Relaxed structures from a DFT study of CoCp2 adsorbed on bare Ge(100), with buckled dimers (p(2×2))

They can include metastable forms and reference structures, such as a clean host or a free molecule. Learned potentials proposed many of the starting structures, and made any amorphous part.

A slab (C10CoGe56H26, net moment 1 μB), relaxed in r2SCAN+rVV10 with the first 32 atoms held:
93
Lattice="11.3135 0 0 0 11.3135 0 0 0 31" pbc="T T F"
H 3.683 0.842 5.007
H 9.322 0.855 5
H 4.815 1.974 5.007
H 10.459 1.992 5
H 0.855 3.665 5
H 6.498 3.683 5.007
H 1.992 4.802 5
H 7.63 4.815 5.007
H 3.665 6.511 5
H 9.34 6.498 5.007
H 4.802 7.649 5
H 10.472 7.63 5.007
H 0.842 9.34 5.007
H 6.511 9.322 5
H 1.974 10.472 5.007
H 7.649 10.459 5
Ge 2.828 0 5.938
Ge 8.485 0 5.938
Ge 0 2.828 5.938
Ge 5.657 2.828 5.938
Ge 2.828 5.657 5.938
Ge 8.485 5.657 5.938
Ge 0 8.485 5.938
Ge 5.657 8.485 5.938
Ge 1.414 1.414 7.353
Ge 7.071 1.414 7.353
Ge 4.243 4.243 7.353
Ge 9.899 4.243 7.353
Ge 1.414 7.071 7.353
Ge 7.071 7.071 7.353
Ge 4.243 9.899 7.353
Ge 9.899 9.899 7.353
Ge 11.294 0.007 8.76
Ge 8.526 2.791 8.761
Ge 2.79 2.87 8.759
Ge 0.021 5.635 8.753
Ge 5.653 5.667 8.763
Ge 2.869 8.442 8.762
Ge 8.438 8.534 8.757
Ge 5.66 11.31 8.766
Ge 4.216 1.443 10.097
Ge 7.076 4.207 10.094
Ge 9.881 7.078 10.05
Ge 1.431 9.884 10.079
Ge 9.916 1.398 10.261
Ge 1.403 4.257 10.264
Ge 4.265 7.047 10.261
Ge 7.052 9.925 10.264
Ge 8.5 5.657 11.441
Ge 11.312 8.451 11.438
Ge 5.683 2.8 11.496
Ge 2.825 11.298 11.464
Ge 8.458 0.038 11.723
Ge 0.026 2.804 11.721
Ge 2.861 5.627 11.725
Ge 5.631 8.51 11.714
Ge 9.744 4.18 13.033
Ge 7.178 7.061 13.005
Ge 1.489 7.223 13.038
Ge 9.934 9.811 12.975
Ge 4.111 9.959 13.026
Ge 1.617 1.467 13.088
Ge 7.024 1.53 13.096
Ge 4.213 4.047 13.09
Ge 6.358 4.916 13.831
Ge 0.763 10.63 13.819
Ge 10.739 6.237 13.86
Ge 5.072 0.56 14.259
Ge 9.028 7.991 14.395
H 6.957 9.773 14.357
Ge 8.05 3.241 14.644
Ge 2.434 8.936 14.615
Ge 3.286 2.377 14.756
C 6.969 10.159 15.373
H 9.111 10.767 15.552
C 5.77 10.847 15.929
C 8.115 10.729 15.978
H 4.894 10.244 16.18
Co 7.89 8.618 16.333
H 8.209 5.851 16.715
C 7.663 0.348 16.99
C 6.306 0.409 16.975
H 5.763 6.925 17.102
C 7.993 6.778 17.228
C 6.7 7.329 17.455
H 8.319 0.929 17.623
H 5.688 1.011 17.629
H 10.029 7.501 17.85
C 8.96 7.644 17.852
C 6.869 8.548 18.158
C 8.266 8.724 18.424
H 6.086 9.233 18.441
H 8.707 9.572 18.924

A slab (C10CoGe56H26, net moment 1 μB), relaxed in r2SCAN+rVV10 with the first 32 atoms held:
93
Lattice="11.3135 0 0 0 11.3135 0 0 0 31" pbc="T T F"
H 3.683 0.842 5.007
H 9.322 0.855 5
H 4.815 1.974 5.007
H 10.459 1.992 5
H 0.855 3.665 5
H 6.498 3.683 5.007
H 1.992 4.802 5
H 7.63 4.815 5.007
H 3.665 6.511 5
H 9.34 6.498 5.007
H 4.802 7.649 5
H 10.472 7.63 5.007
H 0.842 9.34 5.007
H 6.511 9.322 5
H 1.974 10.472 5.007
H 7.649 10.459 5
Ge 2.828 0 5.938
Ge 8.485 0 5.938
Ge 0 2.828 5.938
Ge 5.657 2.828 5.938
Ge 2.828 5.657 5.938
Ge 8.485 5.657 5.938
Ge 0 8.485 5.938
Ge 5.657 8.485 5.938
Ge 1.414 1.414 7.353
Ge 7.071 1.414 7.353
Ge 4.243 4.243 7.353
Ge 9.899 4.243 7.353
Ge 1.414 7.071 7.353
Ge 7.071 7.071 7.353
Ge 4.243 9.899 7.353
Ge 9.899 9.899 7.353
Ge 11.308 0.009 8.756
Ge 8.525 2.791 8.758
Ge 2.782 2.876 8.763
Ge 0.014 5.644 8.766
Ge 5.644 5.662 8.758
Ge 2.864 8.444 8.757
Ge 8.451 8.519 8.757
Ge 5.663 11.309 8.764
Ge 4.218 1.443 10.091
Ge 7.093 4.23 10.083
Ge 9.884 7.089 10.088
Ge 1.429 9.878 10.084
Ge 9.936 1.409 10.247
Ge 4.239 7.032 10.249
Ge 7.057 9.912 10.248
Ge 1.397 4.258 10.28
Ge 5.67 2.829 11.478
Ge 8.518 5.623 11.46
Ge 0.036 8.455 11.465
Ge 2.832 11.305 11.473
Ge 8.491 0.019 11.678
Ge 11.303 2.834 11.743
Ge 5.633 8.477 11.673
Ge 2.816 5.665 11.753
Ge 7.128 7.024 12.983
Ge 4.097 9.839 13.049
Ge 9.949 9.84 12.995
Ge 1.585 1.452 13.073
Ge 7.138 1.563 13.053
Ge 4.209 4.075 13.082
Ge 9.786 4.278 13.067
Ge 1.368 7.184 13.082
Ge 5.015 0.647 13.799
Ge 6.365 4.886 13.871
Ge 0.773 10.613 13.864
Ge 9.076 7.888 14.191
Ge 10.808 6.147 14.316
Ge 3.347 2.31 14.668
Ge 8.11 3.251 14.658
Ge 2.406 8.874 14.651
H 1.342 4.261 14.946
C 1.122 4.52 15.971
C 8.866 8.113 16.178
H 6.851 7.08 16.326
H 8.586 9.162 16.328
H 2.51 6.245 16.357
H 10.903 2.992 16.539
Co 10.974 5.825 16.627
C 1.778 5.545 16.732
C 7.864 7.153 16.703
C 0.223 3.817 16.827
C 10.125 7.758 16.933
H 10.932 8.474 17.032
C 8.404 6.388 17.678
C 9.784 6.802 17.921
C 1.236 5.51 18.025
C 0.27 4.445 18.089
H 7.899 5.598 18.217
H 1.477 6.19 18.828
H 10.254 6.711 18.891
H 10.997 4.175 18.953

A slab (C10CoGe56H26, net moment 1 μB), relaxed in r2SCAN+rVV10 with the first 32 atoms held:
93
Lattice="11.3135 0 0 0 11.3135 0 0 0 31" pbc="T T F"
H 3.683 0.842 5.007
H 9.322 0.855 5
H 4.815 1.974 5.007
H 10.459 1.992 5
H 0.855 3.665 5
H 6.498 3.683 5.007
H 1.992 4.802 5
H 7.63 4.815 5.007
H 3.665 6.511 5
H 9.34 6.498 5.007
H 4.802 7.649 5
H 10.472 7.63 5.007
H 0.842 9.34 5.007
H 6.511 9.322 5
H 1.974 10.472 5.007
H 7.649 10.459 5
Ge 2.828 0 5.938
Ge 8.485 0 5.938
Ge 0 2.828 5.938
Ge 5.657 2.828 5.938
Ge 2.828 5.657 5.938
Ge 8.485 5.657 5.938
Ge 0 8.485 5.938
Ge 5.657 8.485 5.938
Ge 1.414 1.414 7.353
Ge 7.071 1.414 7.353
Ge 4.243 4.243 7.353
Ge 9.899 4.243 7.353
Ge 1.414 7.071 7.353
Ge 7.071 7.071 7.353
Ge 4.243 9.899 7.353
Ge 9.899 9.899 7.353
Ge 11.307 0.008 8.76
Ge 8.528 2.788 8.76
Ge 2.786 2.869 8.76
Ge 0.006 5.649 8.76
Ge 5.647 5.667 8.758
Ge 2.868 8.445 8.761
Ge 8.445 8.525 8.761
Ge 5.667 11.305 8.758
Ge 4.222 1.43 10.081
Ge 7.091 4.227 10.081
Ge 9.881 7.091 10.089
Ge 1.433 9.88 10.089
Ge 9.924 1.396 10.258
Ge 1.391 4.263 10.258
Ge 4.262 7.051 10.258
Ge 7.052 9.92 10.258
Ge 5.656 2.829 11.453
Ge 8.479 5.66 11.468
Ge -0.001 8.487 11.473
Ge 2.833 11.312 11.469
Ge 0.001 2.829 11.723
Ge 2.82 5.661 11.713
Ge 5.656 8.487 11.713
Ge 8.495 11.311 11.712
Ge 1.568 1.431 13.05
Ge 7.096 1.558 13.033
Ge 4.218 4.101 13.033
Ge 9.746 4.227 13.05
Ge 7.226 7.119 13.057
Ge 1.439 7.223 13.057
Ge 9.877 9.751 13.056
Ge 4.085 9.854 13.057
Ge 4.977 0.668 13.804
Ge 6.337 4.991 13.806
Ge 10.619 6.363 13.838
Ge 0.692 10.615 13.854
Ge 3.318 2.364 14.613
Ge 7.995 3.294 14.613
Ge 8.932 8.051 14.67
Ge 2.383 8.921 14.675
H 10.475 1.437 15.371
H 0.875 4.246 15.409
H 1.567 0.86 16.442
C 10.691 1.292 16.42
C 0.649 4.371 16.458
H 9.774 4.807 16.46
C 0.643 0.994 16.987
C 10.688 4.657 17.016
H 8.744 1.806 17.375
H 2.581 3.836 17.429
C 9.774 1.504 17.492
C 1.55 4.137 17.537
Co 0.003 2.82 17.66
C 0.501 0.98 18.412
C 10.812 4.649 18.442
C 10.462 1.277 18.722
C 0.845 4.34 18.763
H 1.296 0.804 19.12
H 10.009 4.814 19.144
H 10.042 1.377 19.711
H 1.252 4.219 19.755
